Relaxed point defects in Ti3Zr2Br10Hg3 (Cm)

Each is one defect in a periodic cell, named by the atoms that it adds and removes. Nearby atoms may have rearranged, and its site needn't be the most stable one. Unless it was free, the lattice is the bulk crystal's, which may come from another functional.

One interstitial Zr atom (Br30Hg9Ti9Zr7, charge +1, atomic moments summing to 1.9 μB), loosely relaxed in r2SCAN+rVV10:
55
Lattice="9.0209 8.6912 0.0077 9.0209 -8.6912 0.0077 8.0095 0 -9.7443" pbc="T T T"
Ti 17.01 -5.257 -9.721
Ti 20.003 -3.517 -9.721
Zr 17.005 -1.775 -9.718
Zr 10.983 1.717 -9.727
Br 19.063 1.709 -8.082
Br 15.971 3.504 -8.051
Br 16.04 -6.993 -7.997
Br 12.953 -5.182 -8.022
Br 18.975 -5.198 -7.966
Br 15.959 -3.565 -7.983
Br 13.049 -1.766 -8.016
Br 19.059 -1.763 -7.978
Br 21.969 -0.042 -7.953
Br 13.052 1.715 -8.002
Br 12.97 5.131 -8.005
Br 18.953 5.139 -8.012
Br 16.046 6.902 -8.031
Br 9.95 -0.049 -7.939
Br 15.976 -0.003 -7.947
Zr 10.945 -5.321 -5.991
Hg 8.895 -1.835 -4.867
Hg 15.032 -1.722 -4.853
Hg 6.321 -0.026 -4.902
Hg 12.148 0.101 -4.906
Hg 13.006 -6.896 -4.785
Hg 18.723 0.722 -4.807
Hg 15.016 1.648 -4.835
Hg 17.354 3.678 -4.757
Hg 12.035 -2.963 -4.745
Br 5.043 -1.762 -1.778
Br 17.061 -1.752 -1.77
Br 1.946 -0.026 -1.789
Br 7.955 -0.048 -1.791
Br 13.963 -0.042 -1.802
Br 11.046 1.695 -1.791
Br 7.943 3.497 -1.813
Br 14.002 3.499 -1.759
Br 10.972 5.156 -1.787
Br 10.965 -5.203 -1.72
Br 7.97 -3.563 -1.71
Br 13.959 -3.571 -1.743
Br 11.039 -1.782 -1.727
Br 5.035 1.702 -1.711
Br 17.068 1.705 -1.728
Ti 11.991 3.464 -0.094
Ti 8.969 5.176 -0.061
Ti 5.98 -3.48 -0.011
Zr 3.004 -1.772 -0.019
Zr 15.01 -1.786 -0.012
Ti 12.002 -0.056 -0.021
Ti 5.986 -0.036 0.003
Zr 8.974 1.733 -0.049
Zr 15.011 1.693 -0.005
Ti 5.99 3.45 -0.016
Ti 8.985 8.652 0

One interstitial Zr atom (Br30Hg9Ti9Zr7, charge -1, atomic moments summing to 0.2 μB), loosely relaxed in r2SCAN+rVV10:
55
Lattice="9.0209 8.6912 0.0077 9.0209 -8.6912 0.0077 8.0095 0 -9.7443" pbc="T T T"
Ti 17.008 -8.484 -9.729
Ti 17.043 -5.062 -9.715
Ti 20.016 -3.289 -9.73
Zr 10.991 1.916 -9.715
Br 19.016 1.895 -8.056
Br 16.001 -6.779 -7.973
Br 12.996 -5.01 -7.975
Br 15.982 -3.336 -7.973
Br 19.045 -1.531 -8.008
Br 15.958 0.189 -7.965
Br 13.058 1.917 -7.96
Br 15.994 3.705 -8.001
Br 12.977 5.373 -7.968
Br 18.958 5.353 -7.971
Br 16.045 7.134 -8.006
Br 18.998 -4.983 -7.937
Br 13.021 -1.573 -7.931
Br 9.953 0.17 -7.913
Br 21.966 0.154 -7.941
Zr 10.921 -5.18 -6.076
Hg 8.83 -1.654 -4.882
Hg 6.154 -0.033 -4.899
Hg 18.583 0.794 -4.902
Hg 12.803 -6.88 -4.765
Hg 12.442 -3.124 -4.768
Hg 14.99 -1.478 -4.839
Hg 15.331 1.691 -4.832
Hg 11.902 7.245 -4.829
Hg 17.451 3.888 -4.688
Br 13.982 0.146 -1.874
Br 13.975 -3.337 -1.774
Br 5.012 -1.575 -1.814
Br 11.036 -1.568 -1.781
Br 17.081 -1.52 -1.773
Br 1.948 0.193 -1.778
Br 7.931 0.154 -1.839
Br 11.038 1.917 -1.83
Br 7.957 3.72 -1.845
Br 14.008 3.705 -1.783
Br 10.979 5.373 -1.765
Br 10.987 -5 -1.737
Br 7.973 -3.36 -1.729
Br 5.043 1.912 -1.733
Br 17.059 1.92 -1.735
Ti 12.062 0.161 -0.064
Zr 8.941 1.929 -0.069
Ti 12.021 3.655 -0.051
Ti 5.972 -3.243 -0.002
Zr 15.019 -1.564 -0.018
Zr 3.021 -1.547 0.002
Zr 8.977 -1.54 -0.009
Ti 5.944 0.073 -0.002
Zr 14.961 1.866 -0.027
Ti 6.018 3.736 -0.007
Ti 8.95 5.397 -0.041

One interstitial Zr atom (Br30Hg9Ti9Zr7, charge -3, atomic moments summing to 0.9 μB), loosely relaxed in r2SCAN+rVV10:
55
Lattice="9.0209 8.6912 0.0077 9.0209 -8.6912 0.0077 8.0095 0 -9.7443" pbc="T T T"
Ti 16.985 -8.494 -9.716
Ti 16.992 -5.062 -9.689
Ti 20.033 -3.289 -9.722
Zr 10.978 1.897 -9.684
Br 12.985 -4.973 -7.981
Br 19.036 -1.537 -8.002
Br 15.953 0.203 -7.955
Br 21.959 0.175 -7.966
Br 13.06 1.915 -7.961
Br 19.016 1.868 -8.041
Br 16.007 3.671 -8.027
Br 18.964 5.328 -7.98
Br 12.998 5.357 -7.963
Br 16.038 7.098 -8.011
Br 15.998 -6.785 -7.922
Br 18.987 -4.989 -7.915
Br 15.984 -3.312 -7.939
Br 13.01 -1.55 -7.916
Br 9.949 0.145 -7.863
Zr 10.958 -5.176 -6.067
Hg 8.463 -1.755 -4.878
Hg 6.011 -0.015 -4.883
Hg 18.755 0.902 -4.862
Hg 12.902 -6.737 -4.778
Hg 12.58 -3.215 -4.81
Hg 14.902 -1.361 -4.817
Hg 15.609 1.574 -4.8
Hg 11.91 7.276 -4.841
Hg 17.547 3.959 -4.72
Br 7.91 0.169 -1.884
Br 11.026 1.891 -1.921
Br 7.943 3.682 -1.865
Br 13.984 -3.355 -1.76
Br 4.997 -1.551 -1.843
Br 11.026 -1.58 -1.802
Br 17.062 -1.533 -1.796
Br 1.943 0.192 -1.778
Br 13.977 0.18 -1.841
Br 14.021 3.723 -1.791
Br 10.964 5.363 -1.782
Br 10.977 -5.012 -1.693
Br 7.984 -3.353 -1.744
Br 5.015 1.909 -1.697
Br 17.073 1.916 -1.728
Ti 11.991 0.185 -0.069
Zr 8.992 1.897 -0.093
Ti 11.948 3.571 -0.087
Ti 8.921 5.352 -0.07
Ti 6.04 -3.15 -0.009
Zr 3.024 -1.553 -0.001
Zr 15.013 -1.566 -0.02
Zr 8.961 -1.524 -0.019
Ti 5.925 0.076 -0.001
Zr 15.006 1.902 -0.011
Ti 6.033 3.686 -0.009

One interstitial Ti atom (Br30Hg9Ti10Zr6, charge +2, atomic moments summing to 1.7 μB), relaxed in r2SCAN+rVV10:
55
Lattice="9.0209 8.6912 0.0077 9.0209 -8.6912 0.0077 8.0095 0 -9.7443" pbc="T T T"
Ti 17.223 -5.356 -9.681
Ti 14.161 -3.6 -9.683
Ti 20.246 -3.595 -9.715
Zr 17.245 -1.843 -9.702
Ti 14.2 -0.155 -9.73
Zr 11.216 1.587 -9.723
Zr 23.209 1.609 -9.704
Br 16.202 3.396 -8.051
Br 16.251 -7.12 -7.971
Br 16.184 -3.639 -7.952
Br 13.219 -1.863 -7.969
Br 19.287 -1.871 -7.979
Br 22.179 -0.172 -7.963
Br 16.179 -0.116 -7.959
Br 13.266 1.603 -7.984
Br 19.253 1.584 -8.017
Br 10.195 3.382 -7.972
Br 13.213 5.036 -7.985
Br 19.185 5.016 -8.015
Br 16.268 6.797 -8.034
Br 13.169 -5.32 -7.938
Br 10.141 -0.14 -7.942
Hg 11.104 -6.15 -5.072
Hg 14.4 -0.231 -5.06
Hg 16.679 1.612 -5.058
Hg 13.447 -7.764 -4.912
Hg 18.816 -0.651 -4.872
Hg 15.883 4.74 -4.925
Hg 9.964 -2.782 -4.754
Hg 6.647 -0.962 -4.84
Hg 11.403 -0.201 -4.823
Ti 9.053 -5.179 -3.555
Br 11.193 -5.292 -1.751
Br 14.191 -3.656 -1.767
Br 17.27 -1.854 -1.78
Br 2.165 -0.117 -1.799
Br 8.176 -0.147 -1.801
Br 14.17 -0.12 -1.763
Br 11.271 1.611 -1.753
Br 8.185 3.384 -1.788
Br 11.211 5.035 -1.771
Br 8.137 -3.606 -1.672
Br 5.23 -1.876 -1.733
Br 11.274 -1.863 -1.71
Br 5.252 1.587 -1.723
Br 17.258 1.605 -1.733
Br 14.21 3.388 -1.735
Ti 9.222 5.099 -0.053
Zr 3.175 -1.87 -0.003
Zr 15.233 -1.882 -0.016
Ti 0.194 -0.166 -0.007
Ti 12.205 -0.119 0.006
Zr 9.212 1.602 -0.034
Ti 6.199 3.34 -0.022
Ti 12.235 3.325 0.002

One interstitial Ti atom (Br30Hg9Ti10Zr6, charge +4), loosely relaxed in r2SCAN+rVV10:
55
Lattice="9.0209 8.6912 0.0077 9.0209 -8.6912 0.0077 8.0095 0 -9.7443" pbc="T T T"
Zr 10.909 -1.648 -9.72
Ti 16.935 5.301 -9.728
Br 15.979 -6.845 -8.003
Br 12.92 -5.064 -7.999
Br 18.918 -5.043 -8.026
Br 15.916 -3.432 -8.017
Br 12.976 -1.62 -7.981
Br 18.993 -1.648 -8.032
Br 15.909 0.111 -7.964
Br 21.919 0.089 -7.978
Br 12.983 1.849 -8.03
Br 19.011 1.822 -7.999
Br 15.905 3.627 -7.991
Br 12.905 5.253 -8.033
Br 15.987 7.049 -8.021
Br 9.892 0.173 -7.934
Br 18.942 5.233 -7.912
Ti 10.887 -1.636 -6.368
Hg 8.547 -1.346 -4.945
Hg 18.429 -0.297 -4.915
Hg 14.658 1.531 -4.851
Hg 12.191 -7.426 -4.818
Hg 13.002 -2.415 -4.774
Hg 15.774 -1.619 -4.813
Hg 5.795 -0.42 -4.804
Hg 11.666 0.563 -4.837
Hg 12.097 6.61 -4.823
Br 10.904 -5.048 -1.761
Br 7.902 -3.428 -1.754
Br 10.98 -1.634 -1.752
Br 1.871 0.101 -1.753
Br 7.907 0.122 -1.789
Br 13.902 0.089 -1.784
Br 4.99 1.838 -1.76
Br 17 1.839 -1.75
Br 13.927 -3.442 -1.745
Br 4.973 -1.636 -1.684
Br 17.026 -1.641 -1.706
Br 10.999 1.838 -1.733
Br 7.916 3.634 -1.738
Br 13.916 3.638 -1.744
Br 10.911 5.248 -1.678
Ti 8.929 -5.122 -0.013
Ti 5.943 -3.398 -0.01
Ti 11.95 -3.365 -0.018
Zr 14.947 -1.66 -0.006
Zr 8.924 -1.648 -0.01
Ti 5.939 0.131 -0.012
Ti 11.934 0.084 -0.003
Ti 17.921 0.121 0.008
Zr 2.933 1.891 -0.033
Zr 8.947 1.868 0.008
Zr 14.949 1.855 -0.007
Ti 11.965 3.546 0.01
Ti 5.934 3.565 -0.01

One interstitial Ti atom (Br30Hg9Ti10Zr6, charge -2, atomic moments summing to 0.6 μB), loosely relaxed in r2SCAN+rVV10:
55
Lattice="9.0209 8.6912 0.0077 9.0209 -8.6912 0.0077 8.0095 0 -9.7443" pbc="T T T"
Ti 17.125 -5.218 -9.654
Ti 14.123 -3.6 -9.689
Ti 20.178 -3.575 -9.671
Zr 17.17 -1.82 -9.708
Ti 14.103 -0.116 -9.737
Zr 11.127 1.637 -9.701
Zr 23.155 1.659 -9.704
Br 16.131 3.407 -8.084
Br 19.1 5.013 -8.053
Br 13.123 -1.836 -7.957
Br 16.094 -0.083 -7.984
Br 19.174 1.631 -8.023
Br 13.194 1.667 -7.969
Br 13.157 5.09 -7.969
Br 16.217 6.825 -7.967
Br 16.198 -7.059 -7.941
Br 13.104 -5.281 -7.925
Br 16.105 -3.56 -7.889
Br 19.205 -1.804 -7.937
Br 10.067 -0.108 -7.917
Br 22.134 -0.128 -7.946
Br 10.117 3.434 -7.907
Hg 17.131 1.339 -5.108
Hg 13.985 -7.403 -5.028
Hg 14.365 0.359 -5.005
Hg 11.287 -6.303 -4.943
Hg 11.521 -0.451 -4.883
Hg 15.811 4.418 -4.888
Hg 9.896 -2.879 -4.8
Hg 6.34 -1.324 -4.84
Hg 12.142 6.96 -4.815
Ti 9.113 -5.26 -3.539
Br 17.196 -1.801 -1.883
Br 8.091 -0.139 -1.851
Br 14.113 -3.601 -1.759
Br 2.086 -0.065 -1.824
Br 14.126 -0.102 -1.759
Br 11.201 1.616 -1.832
Br 8.092 3.406 -1.829
Br 14.168 3.412 -1.787
Br 11.119 5.048 -1.789
Br 11.133 -5.235 -1.7
Br 8.092 -3.567 -1.718
Br 5.139 -1.858 -1.716
Br 11.22 -1.848 -1.688
Br 5.161 1.642 -1.725
Br 17.222 1.653 -1.704
Zr 9.149 1.611 -0.074
Ti 9.037 5.193 -0.072
Zr 3.058 -1.83 -0.005
Zr 15.237 -1.85 -0.007
Ti 12.141 -0.054 0.004
Ti 12.234 3.274 -0.03
Ti 6.113 3.413 -0.024
Ti 9.136 8.493 0.004

One interstitial Ti atom (Br30Hg9Ti10Zr6, charge -4), loosely relaxed in r2SCAN+rVV10:
55
Lattice="9.0209 8.6912 0.0077 9.0209 -8.6912 0.0077 8.0095 0 -9.7443" pbc="T T T"
Ti 16.977 -5.194 -9.726
Ti 19.996 -3.44 -9.726
Zr 16.978 -1.689 -9.721
Ti 20.018 3.464 -9.718
Br 16.008 -6.938 -7.97
Br 18.949 -5.128 -7.957
Br 15.917 -3.488 -7.983
Br 12.999 -1.716 -7.976
Br 19.039 -1.693 -7.962
Br 13.013 1.786 -7.989
Br 15.943 3.551 -7.973
Br 12.952 5.19 -7.976
Br 16.032 6.958 -7.996
Br 12.96 -5.133 -7.901
Br 9.941 0.031 -7.934
Br 21.954 0.024 -7.934
Br 15.923 0.058 -7.927
Br 18.991 1.714 -7.934
Br 18.908 5.213 -7.944
Ti 10.917 -5.234 -6.346
Hg 12.37 -7.046 -4.887
Hg 8.866 -1.106 -4.852
Hg 12.305 -0.163 -4.907
Hg 5.944 0.01 -4.864
Hg 17.74 2.857 -4.85
Hg 11.256 -3.026 -4.82
Hg 15.085 -1.668 -4.81
Hg 14.947 1.649 -4.84
Hg 12.192 7.07 -4.799
Br 13.94 -3.5 -1.771
Br 5.019 -1.696 -1.809
Br 17.058 -1.703 -1.772
Br 1.917 0.049 -1.837
Br 7.913 0.037 -1.791
Br 13.972 0.009 -1.83
Br 5.009 1.773 -1.754
Br 11.038 1.758 -1.77
Br 7.917 3.544 -1.845
Br 13.948 3.559 -1.778
Br 10.955 5.169 -1.755
Br 10.937 -5.129 -1.741
Br 7.937 -3.494 -1.746
Br 11.017 -1.71 -1.731
Br 17.036 1.771 -1.718
Ti 9.009 -8.659 0.005
Ti 5.886 -3.407 -0.017
Zr 2.991 -1.698 -0.038
Zr 14.989 -1.731 -0.007
Ti 5.922 0.011 0.002
Ti 12.04 0.021 -0.022
Zr 2.947 1.787 -0.002
Zr 8.948 1.816 -0.024
Zr 14.943 1.763 0
Ti 5.977 3.522 -0.023
Ti 8.924 5.166 -0.031

One interstitial Ti atom (Br30Hg9Ti10Zr6, charge +1, atomic moments summing to 2.5 μB), loosely relaxed in r2SCAN+rVV10:
55
Lattice="9.0209 8.6912 0.0077 9.0209 -8.6912 0.0077 8.0095 0 -9.7443" pbc="T T T"
Ti 17.208 -5.351 -9.676
Ti 14.165 -3.589 -9.687
Ti 20.26 -3.577 -9.702
Zr 17.22 -1.862 -9.704
Ti 14.189 -0.185 -9.729
Zr 11.21 1.59 -9.713
Zr 23.22 1.593 -9.706
Br 16.204 3.39 -8.079
Br 16.251 -7.124 -7.963
Br 13.157 -5.326 -7.958
Br 13.198 -1.874 -7.959
Br 19.264 -1.88 -7.969
Br 16.174 -0.113 -7.971
Br 13.266 1.597 -7.974
Br 19.249 1.577 -8.037
Br 10.187 3.383 -7.96
Br 13.211 5.028 -7.97
Br 19.172 5.003 -8.029
Br 16.258 6.78 -8.036
Br 16.169 -3.643 -7.933
Br 10.131 -0.15 -7.947
Br 22.169 -0.172 -7.95
Hg 16.67 1.645 -5.103
Hg 13.785 -7.56 -4.971
Hg 11.218 -6.178 -5.044
Hg 14.399 -0.268 -5.045
Hg 18.863 -0.565 -4.873
Hg 15.737 4.655 -4.88
Hg 9.854 -2.718 -4.765
Hg 6.791 -0.984 -4.831
Hg 11.282 -0.086 -4.762
Ti 9.121 -5.193 -3.548
Br 14.179 -3.664 -1.772
Br 17.251 -1.863 -1.788
Br 8.173 -0.159 -1.806
Br 2.165 -0.109 -1.798
Br 14.163 -0.127 -1.76
Br 11.271 1.593 -1.77
Br 8.174 3.377 -1.806
Br 11.202 5.035 -1.795
Br 11.191 -5.28 -1.718
Br 8.132 -3.618 -1.673
Br 5.221 -1.883 -1.744
Br 11.255 -1.89 -1.712
Br 5.248 1.581 -1.707
Br 17.269 1.6 -1.727
Br 14.21 3.378 -1.726
Zr 9.214 1.595 -0.051
Ti 9.217 5.101 -0.064
Zr 3.165 -1.878 -0.007
Zr 15.211 -1.891 -0.009
Ti 12.199 -0.167 0.006
Ti 6.19 3.347 -0.02
Ti 12.216 3.326 -0.014
Ti 9.209 8.506 -0.003

One interstitial Ti atom (Br30Hg9Ti10Zr6, charge -1, atomic moments summing to 1.8 μB), relaxed in r2SCAN+rVV10:
55
Lattice="9.0209 8.6912 0.0077 9.0209 -8.6912 0.0077 8.0095 0 -9.7443" pbc="T T T"
Ti 17.096 -5.219 -9.655
Ti 14.129 -3.577 -9.688
Ti 20.169 -3.506 -9.672
Zr 17.132 -1.811 -9.707
Zr 11.12 1.612 -9.707
Zr 23.169 1.64 -9.705
Br 19.185 1.629 -8.054
Br 16.143 3.402 -8.076
Br 13.098 -5.282 -7.96
Br 13.142 -1.827 -7.958
Br 16.093 -0.065 -7.978
Br 13.185 1.64 -7.984
Br 19.118 5.029 -8.036
Br 13.142 5.069 -7.965
Br 16.192 6.791 -7.996
Br 16.2 -7.079 -7.949
Br 16.094 -3.566 -7.889
Br 19.171 -1.795 -7.922
Br 10.064 -0.129 -7.922
Br 22.116 -0.117 -7.941
Br 10.111 3.433 -7.94
Hg 17.211 1.321 -5.156
Hg 14.069 -7.359 -5.047
Hg 14.374 0.438 -4.994
Hg 11.327 -6.283 -4.944
Hg 11.494 -0.366 -4.85
Hg 9.897 -2.85 -4.785
Hg 6.384 -1.343 -4.843
Hg 15.724 4.347 -4.848
Hg 12.181 7.025 -4.829
Ti 9.111 -5.253 -3.541
Br 8.088 -0.121 -1.852
Br 14.098 -3.621 -1.759
Br 17.175 -1.839 -1.836
Br 2.08 -0.09 -1.821
Br 14.105 -0.096 -1.756
Br 11.208 1.617 -1.8
Br 8.104 3.406 -1.826
Br 11.144 5.067 -1.806
Br 11.12 -5.234 -1.684
Br 8.077 -3.569 -1.718
Br 5.158 -1.849 -1.715
Br 11.185 -1.841 -1.7
Br 5.154 1.614 -1.729
Br 17.216 1.626 -1.725
Br 14.156 3.414 -1.746
Zr 9.142 1.613 -0.07
Ti 9.139 5.137 -0.07
Zr 3.093 -1.838 -0.005
Zr 15.168 -1.849 -0.001
Ti 6.126 -0.118 0.001
Ti 12.135 -0.118 0.011
Ti 6.132 3.365 -0.027
Ti 12.17 3.354 -0.031
Ti 9.124 8.462 0.004

One interstitial Ti atom (Br30Hg9Ti10Zr6, charge -3), loosely relaxed in r2SCAN+rVV10:
55
Lattice="9.0209 8.6912 0.0077 9.0209 -8.6912 0.0077 8.0095 0 -9.7443" pbc="T T T"
Ti 17.041 -5.375 -9.659
Ti 14.091 -3.628 -9.695
Ti 20.252 -3.457 -9.674
Zr 17.177 -1.792 -9.711
Ti 8.228 -0.077 -9.73
Zr 11.04 1.603 -9.697
Zr 23.168 1.644 -9.699
Br 13.117 -1.828 -7.973
Br 16.081 -0.073 -7.979
Br 19.173 1.632 -8.013
Br 13.155 1.679 -7.981
Br 16.148 3.394 -8.045
Br 19.114 5.053 -8.036
Br 16.253 6.831 -8.021
Br 16.168 -7.092 -7.884
Br 13.062 -5.291 -7.949
Br 19.122 -5.224 -7.912
Br 16.094 -3.58 -7.915
Br 19.184 -1.791 -7.889
Br 22.126 -0.129 -7.946
Br 13.189 5.093 -7.93
Br 10.073 -0.085 -7.832
Hg 17.236 1.267 -5.102
Hg 13.983 -7.437 -5.017
Hg 14.42 0.372 -4.996
Hg 11.306 -6.32 -4.91
Hg 6.398 -1.333 -4.871
Hg 11.586 -0.504 -4.889
Hg 15.839 4.395 -4.874
Hg 9.849 -2.867 -4.799
Hg 12.187 6.964 -4.82
Ti 9.126 -5.274 -3.516
Br 8.076 -0.126 -1.859
Br 2.078 -0.029 -1.896
Br 8.105 3.391 -1.869
Br 14.136 -3.597 -1.803
Br 17.227 -1.804 -1.841
Br 14.114 -0.099 -1.752
Br 11.199 1.612 -1.845
Br 17.18 1.617 -1.753
Br 14.128 3.397 -1.766
Br 11.132 5.086 -1.817
Br 11.118 -5.203 -1.687
Br 8.08 -3.573 -1.705
Br 5.127 -1.846 -1.72
Br 11.199 -1.836 -1.732
Br 5.116 1.661 -1.713
Zr 9.152 1.624 -0.073
Ti 9.095 5.072 -0.077
Zr 15.217 -1.852 -0.009
Zr 3.018 -1.748 -0.01
Ti 6.079 -0.088 0.002
Ti 12.108 -0.1 0.01
Ti 12.13 3.308 -0.037
Ti 6.155 3.423 -0.028

One interstitial Br atom (Br31Hg9Ti9Zr6, charge -1), relaxed in r2SCAN+rVV10:
55
Lattice="9.0209 8.6912 0.0077 9.0209 -8.6912 0.0077 8.0095 0 -9.7443" pbc="T T T"
Ti 17.032 -5.213 -9.728
Ti 14.021 -3.475 -9.735
Ti 20.034 -3.474 -9.727
Zr 17.035 -1.749 -9.73
Ti 26.037 0.004 -9.726
Zr 11.02 1.756 -9.74
Br 16.074 -6.95 -7.99
Br 12.985 -5.159 -7.998
Br 19.009 -5.161 -7.977
Br 15.996 -3.526 -7.981
Br 13.062 -1.736 -8.007
Br 19.084 -1.734 -7.99
Br 9.974 -0.007 -7.967
Br 15.987 0.01 -7.958
Br 21.996 0.006 -7.953
Br 13.071 1.746 -8.001
Br 19.081 1.741 -8.026
Br 15.995 3.534 -8.026
Br 12.995 5.164 -7.998
Br 19.007 5.168 -8.033
Br 16.077 6.947 -8.001
Hg 11.864 -6.896 -4.859
Hg 5.97 -0.025 -4.9
Hg 12.049 -0.048 -4.897
Hg 18.042 0.083 -4.897
Hg 9.049 1.363 -4.85
Br 18.044 3.525 -4.908
Hg 9.051 -1.954 -4.841
Hg 14.988 -1.587 -4.833
Hg 15.231 1.784 -4.84
Hg 12.081 7.113 -4.842
Br 1.958 0.011 -1.786
Br 7.974 -0.008 -1.779
Br 13.991 0.007 -1.775
Br 11.078 1.74 -1.75
Br 7.985 3.53 -1.761
Br 10.997 5.164 -1.758
Br 10.996 -5.155 -1.716
Br 7.989 -3.53 -1.713
Br 13.997 -3.525 -1.735
Br 5.073 -1.738 -1.743
Br 11.074 -1.741 -1.733
Br 17.09 -1.731 -1.737
Br 5.057 1.741 -1.745
Br 17.096 1.744 -1.71
Br 14.01 3.533 -1.739
Zr 3.012 -1.748 -0.017
Zr 15.041 -1.747 0.009
Ti 6.001 0.007 0.003
Ti 12.012 0.003 0.002
Zr 9.022 1.755 -0.008
Zr 15.039 1.755 0.012
Ti 6.011 3.476 -0.007
Ti 12.027 3.476 -0.006
Ti 9.017 5.215 -0.01

Hg in place of one Zr atom (Br30Hg10Ti9Zr5, charge +2), loosely relaxed in r2SCAN+rVV10:
54
Lattice="9.0209 8.6912 0.0077 9.0209 -8.6912 0.0077 8.0095 0 -9.7443" pbc="T T T"
Zr 23.06 -1.756 -9.729
Ti 20.165 -0.08 -9.729
Zr 23.063 1.684 -9.727
Ti 20.034 3.449 -9.728
Ti 17.099 5.249 -9.734
Ti 17.078 8.637 -9.733
Br 18.992 -5.132 -8.061
Br 13.195 -1.735 -8.051
Br 19.028 -1.744 -8.096
Br 19.061 1.68 -8.07
Br 16.086 -7.105 -7.98
Br 12.978 -5.216 -8.01
Br 10.039 -0.033 -7.975
Br 13.027 1.805 -8.021
Br 15.996 3.658 -8.004
Br 13.01 5.183 -7.971
Br 19.064 5.158 -7.995
Br 16.107 6.941 -8.005
Br 15.981 -3.843 -7.909
Br 22.027 -0.027 -7.918
Br 15.929 0.377 -7.689
Hg 12.042 -7.054 -4.858
Hg 5.93 -0.104 -4.922
Hg 18.059 -0.054 -4.888
Hg 12.064 -0.027 -4.893
Hg 9.235 1.716 -4.948
Hg 11.962 6.997 -4.885
Hg 9.027 -1.595 -4.819
Hg 15.088 -1.602 -4.838
Hg 14.969 1.769 -4.738
Br 7.914 0.397 -2.061
Br 7.966 -3.852 -1.836
Br 14.024 -3.501 -1.76
Br 2.022 -0.033 -1.778
Br 14.019 -0.026 -1.793
Br 10.98 -5.131 -1.68
Br 5.187 -1.741 -1.708
Br 17.125 -1.748 -1.714
Br 17.098 1.58 -1.738
Br 11.056 1.683 -1.651
Br 5.02 1.808 -1.734
Br 13.985 3.47 -1.704
Br 7.991 3.664 -1.729
Br 11.052 5.152 -1.729
Br 11.029 -1.735 -1.637
Ti 8.912 -5.421 0.007
Ti 6.079 -3.592 0.001
Ti 12.147 -3.411 0.006
Zr 3.093 -1.771 -0.002
Hg 8.311 -1.628 -0.01
Ti 6.093 0.164 -0.004
Zr 2.996 1.753 -0.006
Zr 8.874 1.862 0.006
Ti 5.999 3.533 -0.001

Hg in place of one Zr atom (Br30Hg10Ti9Zr5, charge -2, atomic moments summing to 3.4 μB), relaxed in r2SCAN+rVV10:
54
Lattice="9.0209 8.6912 0.0077 9.0209 -8.6912 0.0077 8.0095 0 -9.7443" pbc="T T T"
Ti 16.816 -5.357 -9.721
Ti 13.966 -3.685 -9.715
Zr 11.007 -1.755 -9.73
Zr 23.069 -1.76 -9.727
Ti 26.003 0.033 -9.717
Zr 23.117 1.747 -9.719
Ti 14.006 3.455 -9.735
Ti 20 3.452 -9.723
Ti 17.052 5.226 -9.726
Br 18.939 -5.129 -8.04
Br 16.001 -3.469 -8.039
Br 13.079 -1.742 -8.032
Br 22.012 -0.005 -7.962
Br 19.004 1.619 -8.047
Br 16.018 3.538 -8.001
Br 19.012 5.147 -7.952
Br 16.084 6.947 -7.974
Br 16.048 -7.001 -7.863
Br 12.941 -5.257 -7.914
Br 9.955 -0.01 -7.948
Br 12.914 1.831 -7.937
Br 13.102 5.15 -7.928
Br 19.295 -1.864 -7.78
Br 15.742 0.236 -7.704
Hg 11.917 -7.133 -4.857
Hg 15.061 -1.711 -4.853
Hg 5.836 -0.199 -4.924
Hg 17.966 -0.076 -4.918
Hg 12.126 -0.028 -4.918
Hg 9.393 1.817 -4.87
Hg 9.055 -1.585 -4.784
Hg 14.916 1.858 -4.794
Hg 11.976 6.899 -4.781
Br 7.715 0.296 -2.118
Br 11.359 -1.872 -2.028
Br 14.127 -3.547 -1.782
Br 1.94 -0.02 -1.782
Br 14.032 0.008 -1.759
Br 17.065 1.697 -1.828
Br 4.902 1.835 -1.81
Br 13.954 3.449 -1.768
Br 10.922 -5.133 -1.696
Br 7.99 -3.466 -1.673
Br 5.079 -1.744 -1.684
Br 17.105 -1.738 -1.734
Br 11.023 1.635 -1.694
Br 8.011 3.561 -1.731
Br 11.003 5.146 -1.745
Hg 9.235 -1.253 -0.094
Ti 12.238 -3.448 0.006
Ti 12.002 -0.257 -0.007
Ti 5.889 0.244 -0.006
Zr 8.848 1.668 -0.012
Zr 2.932 1.756 -0.001

Hg in place of one Zr atom (Br30Hg10Ti9Zr5, charge +1, atomic moments summing to 1 μB), loosely relaxed in r2SCAN+rVV10:
54
Lattice="9.0209 8.6912 0.0077 9.0209 -8.6912 0.0077 8.0095 0 -9.7443" pbc="T T T"
Zr 23.06 -1.753 -9.73
Ti 20.079 -0.063 -9.727
Zr 23.06 1.67 -9.728
Ti 20.041 3.475 -9.73
Ti 17.104 5.271 -9.734
Ti 17.067 8.642 -9.733
Br 18.978 -1.744 -8.063
Br 16.078 -7.094 -7.976
Br 12.991 -5.227 -8.006
Br 19.007 -5.169 -8.042
Br 13.178 -1.737 -8.026
Br 10.037 -0.035 -7.964
Br 19.067 1.731 -8.022
Br 13.043 1.782 -8.011
Br 16.012 3.652 -8.001
Br 12.997 5.182 -7.966
Br 19.078 5.176 -7.969
Br 16.094 6.951 -7.984
Br 15.969 -3.852 -7.851
Br 22.001 -0.023 -7.925
Br 15.96 0.373 -7.71
Hg 15.09 -1.595 -4.854
Hg 5.94 -0.106 -4.911
Hg 12.067 -0.028 -4.896
Hg 18.054 -0.048 -4.897
Hg 9.233 1.719 -4.931
Hg 11.962 6.996 -4.886
Hg 12.037 -7.067 -4.848
Hg 9.027 -1.597 -4.8
Hg 14.982 1.766 -4.748
Br 7.945 0.391 -2.041
Br 7.952 -3.864 -1.897
Br 14.008 -3.501 -1.768
Br 2.02 -0.036 -1.789
Br 13.991 -0.022 -1.788
Br 11.066 5.169 -1.754
Br 10.995 -5.169 -1.7
Br 5.168 -1.741 -1.731
Br 10.978 -1.735 -1.665
Br 17.111 -1.738 -1.736
Br 17.09 1.59 -1.742
Br 11.067 1.73 -1.699
Br 5.036 1.782 -1.746
Br 13.997 3.461 -1.708
Br 8.009 3.658 -1.736
Ti 8.941 -5.386 0.005
Ti 6.091 -3.567 0
Ti 12.095 -3.4 0.008
Zr 3.093 -1.763 -0.002
Hg 8.317 -1.672 -0.013
Ti 6.117 0.12 -0.003
Zr 3.019 1.725 -0.007
Zr 8.96 1.869 0.004
Ti 6.006 3.521 -0.004
